Relaxed surfaces of Bi2Ir2O7 (Fd-3m)

Miller indices refer to the conventional cell with roughly a = 10.3 Å. A slab's termination, or an adsorbate's site, needn't be the most stable one. Unless it was free, the lattice is the bulk crystal's, which may come from another functional.

A (111) slab with N added as an adsorbate (8 Bi, 8 Ir, 1 N and 28 O atoms), relaxed in RPBE with the first 30 atoms held:
45
Lattice="7.4295 0 0 -3.7148 6.4342 0 0 0 25.0758" pbc="T T F"
O 4.087 0.215 6.105
O 7.058 0.215 6.105
O 5.572 2.788 6.105
O 1.857 3.217 6.18
Bi 1.857 1.115 6.987
Ir 5.572 1.072 7.03
Bi 0.037 4.268 6.987
Bi 3.678 4.268 6.987
O -1.857 5.362 7.821
O -0.315 1.963 8.077
O 4.03 1.963 8.077
O 1.857 5.726 8.077
O 1.857 1.459 9.56
O 0.335 4.096 9.56
O 3.38 4.096 9.56
Ir 0 2.145 10.045
Ir 3.715 2.145 10.045
Bi -1.857 5.362 10.045
Ir 1.857 5.362 10.045
O 4.05 0.193 10.53
O 7.094 0.193 10.53
O 5.572 2.83 10.53
O 0.335 2.338 12.046
O 3.38 2.338 12.046
O 1.857 4.975 12.046
O -1.857 5.362 12.32
Bi 0 0 13.078
Bi 3.715 0 13.078
Bi -1.857 3.217 13.078
Ir 1.857 3.217 13.078
O 0.314 4.123 14.017
O 3.4 4.123 14.017
O 5.572 1.035 14.133
O 1.857 1.469 14.144
O -1.857 3.463 15.586
O -3.402 6.137 15.609
O -0.313 6.137 15.609
Ir 0.079 4.125 15.96
Ir 3.636 4.125 15.96
Ir 1.857 0.891 16.235
Bi 5.572 1.076 16.287
O 0.306 2.235 16.467
O 3.408 2.235 16.467
O 1.857 4.78 16.462
N 1.857 0.434 17.863

A (111) slab (8 Bi, 8 Ir and 28 O atoms), relaxed in r2SCAN with the first 22 atoms held:
44
Lattice="7.3069 0 0 -3.6534 6.3279 0 0 0 24.9006" pbc="T T F"
O 0.356 2.315 6.099
O 3.297 2.315 6.099
O 1.827 4.862 6.099
Bi 5.48 1.055 6.307
Ir 1.827 1.125 6.598
Ir 0.061 4.183 6.598
Ir 3.592 4.183 6.598
O -1.827 3.489 7.005
O -3.372 6.165 7.005
O -0.282 6.165 7.005
O 5.48 1.055 8.414
O 1.827 1.381 8.514
O 0.283 4.055 8.514
O 3.371 4.055 8.514
Bi 0 0 9.446
Bi 3.653 0 9.446
Bi -1.827 3.164 9.446
Ir 1.827 3.164 9.446
O -1.827 5.273 10.192
O 0.322 2.295 10.455
O 3.331 2.295 10.455
O 1.827 4.901 10.455
O 3.983 0.19 11.965
O 6.977 0.19 11.965
O 5.48 2.783 11.965
Ir 0.001 2.11 12.447
Ir 3.652 2.11 12.447
Ir 1.827 5.272 12.447
Bi -1.827 5.273 12.514
O 1.827 1.434 12.964
O 0.329 4.029 12.964
O 3.324 4.029 12.964
O -0.305 1.933 14.392
O 3.959 1.933 14.392
O 1.827 5.626 14.392
O -1.827 5.273 14.659
Ir 5.48 1.055 15.4
Bi 1.827 1.097 15.48
Bi 0.037 4.197 15.48
Bi 3.616 4.197 15.48
O 3.995 0.197 16.307
O 6.965 0.197 16.307
O 5.48 2.769 16.307
O 1.827 3.164 16.266

A (111) slab (8 Bi, 8 Ir and 28 O atoms), relaxed in r2SCAN with the first 22 atoms held:
44
Lattice="7.3069 0 0 -3.6534 6.3279 0 0 0 24.9006" pbc="T T F"
O 3.994 0.196 6.115
O 6.967 0.196 6.115
O 5.48 2.771 6.115
O 1.827 3.164 6.183
Bi 1.827 1.091 6.96
Ir 5.48 1.055 7.016
Bi 0.031 4.201 6.96
Bi 3.622 4.201 6.96
O -1.827 5.273 7.792
O -0.304 1.934 8.027
O 3.957 1.934 8.027
O 1.827 5.624 8.027
O 1.827 1.427 9.489
O 0.322 4.033 9.489
O 3.331 4.033 9.489
Ir 0 2.109 9.972
Ir 3.653 2.109 9.972
Bi -1.827 5.273 9.972
Ir 1.827 5.273 9.972
O 3.976 0.186 10.455
O 6.985 0.186 10.455
O 5.48 2.792 10.455
O 0.323 2.296 11.957
O 3.331 2.296 11.957
O 1.827 4.901 11.957
O -1.827 5.273 12.368
Bi 3.679 0.015 12.985
Bi 7.281 0.015 12.985
Bi 5.48 3.135 12.985
Ir 1.827 3.164 12.955
O 1.827 1.385 13.895
O 0.286 4.053 13.895
O 3.367 4.053 13.895
O 5.48 1.055 14.054
O -1.827 3.488 15.407
O -3.373 6.166 15.407
O -0.28 6.166 15.407
Ir 1.827 1.125 15.811
Ir 0.061 4.183 15.811
Ir 3.593 4.183 15.811
Bi 5.48 1.055 16.147
O 0.355 2.314 16.314
O 3.299 2.314 16.314
O 1.827 4.864 16.314

A (111) slab with O added as an adsorbate (8 Bi, 8 Ir and 29 O atoms), relaxed in r2SCAN with the first 22 atoms held:
45
Lattice="7.3069 0 0 -3.6534 6.3279 0 0 0 24.9006" pbc="T T F"
O 3.994 0.196 6.115
O 6.967 0.196 6.115
O 5.48 2.771 6.115
O 1.827 3.164 6.183
Bi 1.827 1.091 6.96
Ir 5.48 1.055 7.016
Bi 0.031 4.201 6.96
Bi 3.622 4.201 6.96
O -1.827 5.273 7.792
O -0.304 1.934 8.027
O 3.957 1.934 8.027
O 1.827 5.624 8.027
O 1.827 1.427 9.489
O 0.322 4.033 9.489
O 3.331 4.033 9.489
Ir 0 2.109 9.972
Ir 3.653 2.109 9.972
Bi -1.827 5.273 9.972
Ir 1.827 5.273 9.972
O 3.976 0.186 10.455
O 6.985 0.186 10.455
O 5.48 2.792 10.455
O 0.313 2.303 11.952
O 3.358 2.28 11.96
O 1.815 4.905 11.952
O -1.884 5.306 12.36
Ir 1.822 3.167 12.941
Bi 7.245 0.036 12.956
Bi -1.813 3.153 13.004
Bi 0.017 6.322 13.004
O 1.828 1.396 13.869
O 3.359 4.047 13.869
O 0.334 4.026 13.993
O 5.397 1.103 14.075
O -1.912 3.566 15.438
O -3.451 6.211 15.385
O -0.391 6.2 15.438
Ir 1.727 1.175 15.771
Ir 3.499 4.244 15.771
Ir -0.108 4.281 15.952
Bi 5.413 1.094 16.185
O 0.23 2.336 16.233
O 3.193 2.375 16.25
O 1.745 4.96 16.233
O -0.566 4.546 17.636

A (111) slab with O2H added as an adsorbate (8 Bi, 1 H, 8 Ir and 30 O atoms), relaxed in r2SCAN with the first 22 atoms held:
47
Lattice="7.3069 0 0 -3.6534 6.3279 0 0 0 24.9006" pbc="T T F"
O 3.994 0.196 6.115
O 6.967 0.196 6.115
O 5.48 2.771 6.115
O 1.827 3.164 6.183
Bi 1.827 1.091 6.96
Ir 5.48 1.055 7.016
Bi 0.031 4.201 6.96
Bi 3.622 4.201 6.96
O -1.827 5.273 7.792
O -0.304 1.934 8.027
O 3.957 1.934 8.027
O 1.827 5.624 8.027
O 1.827 1.427 9.489
O 0.322 4.033 9.489
O 3.331 4.033 9.489
Ir 0 2.109 9.972
Ir 3.653 2.109 9.972
Bi -1.827 5.273 9.972
Ir 1.827 5.273 9.972
O 3.976 0.186 10.455
O 6.985 0.186 10.455
O 5.48 2.792 10.455
O 0.33 2.289 11.939
O 3.354 2.302 11.949
O 1.828 4.916 11.943
O -1.874 5.247 12.361
Ir 1.824 3.168 12.918
Bi -0.009 0.063 13.014
Bi 5.478 3.122 12.993
Bi 0.002 6.317 13.037
O 1.815 1.417 13.942
O 0.32 4.052 13.903
O 3.35 4.051 13.858
O 5.417 1.019 14.093
O -1.895 3.48 15.4
O -3.428 6.111 15.437
O -0.373 6.121 15.439
Ir 3.523 4.146 15.757
Ir 1.731 1.016 15.942
Ir -0.057 4.16 15.859
O 0.242 2.221 16.069
Bi 5.377 1.03 16.211
O 3.248 2.272 16.22
O 1.751 4.841 16.198
O 1.788 0.441 17.615
O -0.574 4.291 17.706
H -1.08 5.12 17.839
